Relaxed structures from a DFT study of SiH3SiHSiH3 adsorbed on Ni/Si-terminated NiSi(111)

They can include metastable forms and reference structures, such as a clean host or a free molecule. Learned potentials proposed many of the starting structures, and made any amorphous part.

A slab (H7Ni42Si51), relaxed in rev-vdW-DF2 with the first 51 atoms held:
100
Lattice="12.2077 0 0 -3.6401 9.4845 0 0 0 27.5" pbc="T T F"
Si 10.925 0.632 6
Si 5.643 3.794 6
Si 0.36 6.955 6
Ni 10.224 2.833 6.214
Ni 4.942 5.995 6.214
Ni -0.341 9.156 6.214
Si 5.426 0.475 6.349
Si 0.144 3.637 6.349
Si 7.069 6.798 6.349
Si 1.746 1.488 6.425
Si 8.671 4.65 6.425
Si 3.389 7.811 6.425
Ni 3.874 2.291 6.56
Ni -1.409 5.453 6.56
Ni 5.516 8.614 6.56
Si 8.455 1.331 6.774
Si 3.172 4.492 6.774
Si -2.11 7.654 6.774
Ni 6.365 2.25 7.511
Ni 1.083 5.412 7.511
Ni 8.008 8.573 7.511
Ni -0.119 1.743 7.78
Ni 6.806 4.905 7.78
Ni 1.523 8.066 7.78
Si 9.998 2.662 8.517
Si 4.716 5.824 8.517
Si -0.567 8.985 8.517
Ni 2.372 1.702 8.731
Ni 9.297 4.863 8.731
Ni 4.015 8.025 8.731
Si 6.102 0.357 8.942
Si 4.499 2.505 8.866
Si 0.82 3.518 8.942
Si -0.783 5.667 8.866
Si 7.745 6.68 8.942
Si 6.142 8.828 8.866
Ni 8.229 1.16 9.077
Ni 2.947 4.321 9.077
Ni -2.336 7.483 9.077
Si 0.603 0.2 9.291
Si 7.528 3.361 9.291
Si 2.246 6.522 9.291
Ni 10.721 1.119 10.028
Ni 5.438 4.28 10.028
Ni 0.156 7.441 10.028
Ni 4.236 0.612 10.296
Ni -1.046 3.773 10.296
Ni 5.879 6.934 10.296
Si 2.147 1.531 11.033
Si 9.072 4.692 11.033
Si 3.789 7.854 11.033
Ni 6.708 0.553 11.239
Ni 1.443 3.714 11.229
Ni 8.364 6.883 11.222
Si 8.853 1.346 11.415
Si 3.585 4.52 11.408
Si -1.71 7.684 11.4
Si 5.165 2.381 11.46
Si -0.119 5.528 11.469
Ni 2.023 6.312 11.55
Si 6.806 8.692 11.5
Ni 0.38 0.011 11.579
Ni 7.302 3.171 11.579
Si -0.326 2.225 11.8
Si 6.609 5.393 11.795
Si 1.313 8.535 11.852
Ni 9.764 3.143 12.542
Ni 4.487 6.315 12.538
Ni -0.805 9.469 12.587
Ni 3.266 2.663 12.834
Ni -2.008 5.77 12.841
Ni 4.91 8.954 12.866
Si 6.522 0.343 13.611
Si 1.252 3.46 13.632
Si 8.193 6.64 13.626
Ni 5.716 2.568 13.684
Ni 0.435 5.686 13.687
Ni 7.356 8.87 13.727
Si 0.917 0.097 13.948
Si 7.857 3.225 13.942
Si 2.568 6.374 13.902
Si 9.477 1.259 14.04
Ni -0.524 1.891 13.994
Si 4.218 4.434 14.032
Ni 6.427 5.05 13.99
Si -1.101 7.546 13.956
Ni 1.124 8.224 14.134
Si 4.111 1.054 14.229
Si 5.83 7.252 14.247
Si -1.107 4.091 14.25
H 1.168 8.07 15.834
Si 4.227 0.009 16.297
H 7.294 0.686 16.673
H -1.845 7.595 17.111
H 1.208 0.471 17.305
Si 6.06 0.85 17.503
Si -1.354 8.946 17.518
H 5.857 2.297 17.809
H 6.225 0.098 18.784
H -0.996 8.919 18.971

A slab (H7Ni42Si51), relaxed in rev-vdW-DF2 with the first 51 atoms held:
100
Lattice="12.2077 0 0 -3.6401 9.4845 0 0 0 27.5" pbc="T T F"
Si 10.925 0.632 6
Si 5.643 3.794 6
Si 0.36 6.955 6
Ni 10.224 2.833 6.214
Ni 4.942 5.995 6.214
Ni -0.341 9.156 6.214
Si 5.426 0.475 6.349
Si 0.144 3.637 6.349
Si 7.069 6.798 6.349
Si 1.746 1.488 6.425
Si 8.671 4.65 6.425
Si 3.389 7.811 6.425
Ni 3.874 2.291 6.56
Ni -1.409 5.453 6.56
Ni 5.516 8.614 6.56
Si 8.455 1.331 6.774
Si 3.172 4.492 6.774
Si -2.11 7.654 6.774
Ni 6.365 2.25 7.511
Ni 1.083 5.412 7.511
Ni 8.008 8.573 7.511
Ni -0.119 1.743 7.78
Ni 6.806 4.905 7.78
Ni 1.523 8.066 7.78
Si 9.998 2.662 8.517
Si 4.716 5.824 8.517
Si -0.567 8.985 8.517
Ni 2.372 1.702 8.731
Ni 9.297 4.863 8.731
Ni 4.015 8.025 8.731
Si 6.102 0.357 8.942
Si 4.499 2.505 8.866
Si 0.82 3.518 8.942
Si -0.783 5.667 8.866
Si 7.745 6.68 8.942
Si 6.142 8.828 8.866
Ni 8.229 1.16 9.077
Ni 2.947 4.321 9.077
Ni -2.336 7.483 9.077
Si 0.603 0.2 9.291
Si 7.528 3.361 9.291
Si 2.246 6.522 9.291
Ni 10.721 1.119 10.028
Ni 5.438 4.28 10.028
Ni 0.156 7.441 10.028
Ni 4.236 0.612 10.296
Ni -1.046 3.773 10.296
Ni 5.879 6.934 10.296
Si 2.147 1.531 11.033
Si 9.072 4.692 11.033
Si 3.789 7.854 11.033
Ni 6.723 0.559 11.226
Ni 1.428 3.724 11.249
Ni 8.364 6.877 11.23
Si 8.861 1.347 11.423
Si 3.574 4.502 11.417
Si -1.708 7.676 11.408
Si 5.168 2.368 11.501
Si -0.115 5.54 11.466
Si 6.812 8.69 11.485
Ni 0.379 0.01 11.576
Ni 7.309 3.169 11.579
Ni 2.021 6.329 11.578
Si -0.321 2.221 11.769
Si 6.602 5.385 11.8
Si 1.328 8.551 11.792
Ni 4.479 6.296 12.545
Ni -0.793 9.464 12.541
Ni 9.761 3.136 12.586
Ni -2.001 5.788 12.829
Ni 3.271 2.619 12.866
Ni 4.925 8.928 12.853
Si 6.558 0.299 13.633
Si 1.232 3.458 13.645
Si 8.198 6.594 13.639
Ni 5.722 2.53 13.727
Ni 0.432 5.692 13.686
Ni 7.373 8.831 13.709
Si 0.941 0.019 13.937
Ni -0.492 1.835 13.938
Si 7.855 3.236 13.949
Si 2.566 6.356 13.939
Si 9.499 1.217 14.009
Si 4.203 4.401 14.036
Ni 6.408 5.032 13.995
Si -1.056 7.557 14.01
Ni 1.151 8.191 13.982
Si 4.197 0.911 14.243
Si 5.84 7.234 14.237
Si -1.14 4.112 14.266
Si -1.493 3.976 16.587
H 9.174 6.774 16.666
H 1.654 3.653 16.806
H 9.554 3.063 16.871
H 0.493 1.574 17.294
Si 0.469 3.054 17.498
Si -1.964 6.104 17.474
H -0.737 6.956 17.452
H 9.769 5.974 18.886
H 0.577 3.346 18.962

A slab (H7Ni42Si51), relaxed in rev-vdW-DF2 with the first 51 atoms held:
100
Lattice="12.2077 0 0 -3.6401 9.4845 0 0 0 27.5" pbc="T T F"
Si 10.925 0.632 6
Si 5.643 3.794 6
Si 0.36 6.955 6
Ni 10.224 2.833 6.214
Ni 4.942 5.995 6.214
Ni -0.341 9.156 6.214
Si 5.426 0.475 6.349
Si 0.144 3.637 6.349
Si 7.069 6.798 6.349
Si 1.746 1.488 6.425
Si 8.671 4.65 6.425
Si 3.389 7.811 6.425
Ni 3.874 2.291 6.56
Ni -1.409 5.453 6.56
Ni 5.516 8.614 6.56
Si 8.455 1.331 6.774
Si 3.172 4.492 6.774
Si -2.11 7.654 6.774
Ni 6.365 2.25 7.511
Ni 1.083 5.412 7.511
Ni 8.008 8.573 7.511
Ni -0.119 1.743 7.78
Ni 6.806 4.905 7.78
Ni 1.523 8.066 7.78
Si 9.998 2.662 8.517
Si 4.716 5.824 8.517
Si -0.567 8.985 8.517
Ni 2.372 1.702 8.731
Ni 9.297 4.863 8.731
Ni 4.015 8.025 8.731
Si 6.102 0.357 8.942
Si 4.499 2.505 8.866
Si 0.82 3.518 8.942
Si -0.783 5.667 8.866
Si 7.745 6.68 8.942
Si 6.142 8.828 8.866
Ni 8.229 1.16 9.077
Ni 2.947 4.321 9.077
Ni -2.336 7.483 9.077
Si 0.603 0.2 9.291
Si 7.528 3.361 9.291
Si 2.246 6.522 9.291
Ni 10.721 1.119 10.028
Ni 5.438 4.28 10.028
Ni 0.156 7.441 10.028
Ni 4.236 0.612 10.296
Ni -1.046 3.773 10.296
Ni 5.879 6.934 10.296
Si 2.147 1.531 11.033
Si 9.072 4.692 11.033
Si 3.789 7.854 11.033
Ni 6.711 0.562 11.249
Ni 1.439 3.716 11.23
Ni 8.365 6.882 11.226
Si 8.856 1.34 11.417
Si 3.574 4.515 11.408
Si -1.704 7.67 11.422
Si 5.167 2.378 11.465
Si -0.113 5.528 11.485
Si 6.811 8.691 11.501
Ni 0.384 0.007 11.579
Ni 7.304 3.168 11.578
Ni 2.021 6.334 11.576
Si -0.323 2.223 11.8
Si 6.611 5.39 11.792
Si 1.322 8.544 11.769
Ni 9.762 3.135 12.545
Ni 4.489 6.303 12.542
Ni -0.804 9.459 12.586
Ni 3.282 2.627 12.829
Ni -2 5.767 12.853
Ni 4.914 8.943 12.866
Si 6.514 0.298 13.645
Si 1.273 3.432 13.638
Si 8.2 6.622 13.633
Ni 5.714 2.531 13.686
Ni 0.448 5.67 13.71
Ni 7.364 8.854 13.727
Si 0.93 0.075 13.949
Si 7.848 3.194 13.939
Si 2.583 6.342 13.938
Ni 1.15 8.158 13.939
Si 9.486 1.24 14.036
Ni -0.517 1.87 13.994
Si 4.226 4.395 14.01
Ni 6.433 5.029 13.982
Si -1.066 7.54 14.009
Si -1.085 4.072 14.237
Si 5.84 7.235 14.243
Si 4.141 0.951 14.266
Si 3.782 0.826 16.587
H 2.142 3.567 16.644
H 6.937 0.585 16.806
H -0.991 9.365 16.875
H 2.187 7.971 17.33
H 4.433 3.841 17.418
Si 3.238 2.945 17.453
Si 2.128 9.453 17.511
H 2.774 2.812 18.868
H 5.872 0.287 18.968

A slab (H7Ni42Si51), relaxed in rev-vdW-DF2 with the first 51 atoms held:
100
Lattice="12.2077 0 0 -3.6401 9.4845 0 0 0 27.5" pbc="T T F"
Si 10.925 0.632 6
Si 5.643 3.794 6
Si 0.36 6.955 6
Ni 10.224 2.833 6.214
Ni 4.942 5.995 6.214
Ni -0.341 9.156 6.214
Si 5.426 0.475 6.349
Si 0.144 3.637 6.349
Si 7.069 6.798 6.349
Si 1.746 1.488 6.425
Si 8.671 4.65 6.425
Si 3.389 7.811 6.425
Ni 3.874 2.291 6.56
Ni -1.409 5.453 6.56
Ni 5.516 8.614 6.56
Si 8.455 1.331 6.774
Si 3.172 4.492 6.774
Si -2.11 7.654 6.774
Ni 6.365 2.25 7.511
Ni 1.083 5.412 7.511
Ni 8.008 8.573 7.511
Ni -0.119 1.743 7.78
Ni 6.806 4.905 7.78
Ni 1.523 8.066 7.78
Si 9.998 2.662 8.517
Si 4.716 5.824 8.517
Si -0.567 8.985 8.517
Ni 2.372 1.702 8.731
Ni 9.297 4.863 8.731
Ni 4.015 8.025 8.731
Si 6.102 0.357 8.942
Si 4.499 2.505 8.866
Si 0.82 3.518 8.942
Si -0.783 5.667 8.866
Si 7.745 6.68 8.942
Si 6.142 8.828 8.866
Ni 8.229 1.16 9.077
Ni 2.947 4.321 9.077
Ni -2.336 7.483 9.077
Si 0.603 0.2 9.291
Si 7.528 3.361 9.291
Si 2.246 6.522 9.291
Ni 10.721 1.119 10.028
Ni 5.438 4.28 10.028
Ni 0.156 7.441 10.028
Ni 4.236 0.612 10.296
Ni -1.046 3.773 10.296
Ni 5.879 6.934 10.296
Si 2.147 1.531 11.033
Si 9.072 4.692 11.033
Si 3.789 7.854 11.033
Ni 6.725 0.559 11.202
Ni 1.439 3.735 11.229
Ni 8.369 6.881 11.223
Si 8.859 1.353 11.409
Si 3.577 4.52 11.386
Si -1.707 7.684 11.404
Si 5.179 2.369 11.472
Si -0.109 5.537 11.456
Si 6.811 8.689 11.495
Ni 0.378 0.013 11.58
Ni 7.307 3.173 11.584
Ni 2.03 6.361 11.608
Si -0.318 2.231 11.796
Si 6.605 5.392 11.798
Si 1.315 8.56 11.847
Ni 9.774 3.151 12.537
Ni 4.487 6.302 12.536
Ni -0.814 9.473 12.593
Ni 3.277 2.63 12.794
Ni -2.001 5.774 12.84
Ni 4.913 8.95 12.834
Si 6.568 0.383 13.577
Si 1.274 3.464 13.626
Si 8.172 6.65 13.621
Ni 5.729 2.577 13.714
Ni 0.435 5.691 13.67
Ni 7.328 8.869 13.728
Si 7.875 3.243 13.946
Si 0.888 0.063 13.955
Si 9.476 1.267 14.03
Ni -0.517 1.889 13.991
Si 4.229 4.381 14.014
Ni 6.429 5.061 13.991
Si 2.611 6.218 13.989
Si -1.127 7.553 13.98
Ni 1.069 8.285 14.115
Si 4.16 1.047 14.213
Si -1.092 4.089 14.244
Si 5.769 7.267 14.267
H 1.08 8.423 15.755
Si 2.388 7.456 15.968
H 8.38 0.235 16.31
H 1.922 4.523 17.154
H -0.108 5.871 17.178
Si 3.916 8.8 17.155
Si 1.368 5.888 17.414
H 4.805 7.897 17.945
H 6.747 0.142 18.106
H 1.634 6.245 18.843

A slab (H7Ni42Si51), relaxed in rev-vdW-DF2 with the first 51 atoms held:
100
Lattice="12.2077 0 0 -3.6401 9.4845 0 0 0 27.5" pbc="T T F"
Si 10.925 0.632 6
Si 5.643 3.794 6
Si 0.36 6.955 6
Ni 10.224 2.833 6.214
Ni 4.942 5.995 6.214
Ni -0.341 9.156 6.214
Si 5.426 0.475 6.349
Si 0.144 3.637 6.349
Si 7.069 6.798 6.349
Si 1.746 1.488 6.425
Si 8.671 4.65 6.425
Si 3.389 7.811 6.425
Ni 3.874 2.291 6.56
Ni -1.409 5.453 6.56
Ni 5.516 8.614 6.56
Si 8.455 1.331 6.774
Si 3.172 4.492 6.774
Si -2.11 7.654 6.774
Ni 6.365 2.25 7.511
Ni 1.083 5.412 7.511
Ni 8.008 8.573 7.511
Ni -0.119 1.743 7.78
Ni 6.806 4.905 7.78
Ni 1.523 8.066 7.78
Si 9.998 2.662 8.517
Si 4.716 5.824 8.517
Si -0.567 8.985 8.517
Ni 2.372 1.702 8.731
Ni 9.297 4.863 8.731
Ni 4.015 8.025 8.731
Si 6.102 0.357 8.942
Si 4.499 2.505 8.866
Si 0.82 3.518 8.942
Si -0.783 5.667 8.866
Si 7.745 6.68 8.942
Si 6.142 8.828 8.866
Ni 8.229 1.16 9.077
Ni 2.947 4.321 9.077
Ni -2.336 7.483 9.077
Si 0.603 0.2 9.291
Si 7.528 3.361 9.291
Si 2.246 6.522 9.291
Ni 10.721 1.119 10.028
Ni 5.438 4.28 10.028
Ni 0.156 7.441 10.028
Ni 4.236 0.612 10.296
Ni -1.046 3.773 10.296
Ni 5.879 6.934 10.296
Si 2.147 1.531 11.033
Si 9.072 4.692 11.033
Si 3.789 7.854 11.033
Ni 1.439 3.719 11.23
Ni 8.369 6.885 11.223
Ni 6.699 0.557 11.265
Si 8.852 1.339 11.418
Si 3.58 4.521 11.398
Si -1.702 7.689 11.42
Si 5.168 2.381 11.452
Si -0.122 5.531 11.463
Ni 2.02 6.315 11.545
Si 6.806 8.689 11.505
Ni 0.381 0.01 11.579
Ni 7.306 3.17 11.578
Si -0.325 2.222 11.798
Si 6.617 5.393 11.791
Si 1.313 8.531 11.837
Ni 9.766 3.138 12.539
Ni 4.497 6.307 12.525
Ni -0.803 9.474 12.619
Ni 3.274 2.654 12.802
Ni -2.003 5.769 12.845
Ni 4.905 8.948 12.874
Si 6.501 0.329 13.646
Si 1.263 3.433 13.632
Si 8.197 6.639 13.627
Ni 5.723 2.555 13.665
Ni 0.449 5.668 13.675
Ni 7.353 8.865 13.73
Si 7.861 3.218 13.939
Si 2.583 6.35 13.873
Si 0.913 0.093 13.957
Si 9.476 1.254 14.04
Ni -0.528 1.884 13.993
Si 4.231 4.412 14.009
Ni 6.436 5.043 13.985
Si -1.083 7.539 13.978
Ni 1.145 8.209 14.087
Si -1.095 4.084 14.24
Si 5.831 7.242 14.247
Si 4.085 1.068 14.275
H 1.482 7.973 15.868
Si 3.617 1.124 16.58
H 2.171 1.356 16.904
Si 0.638 8.417 17.082
H -0.466 7.425 17.245
H 6.41 2.425 17.313
H 4.617 4.074 17.307
Si 4.986 2.677 17.686
H 1.593 8.294 18.231
H 4.834 2.515 19.166
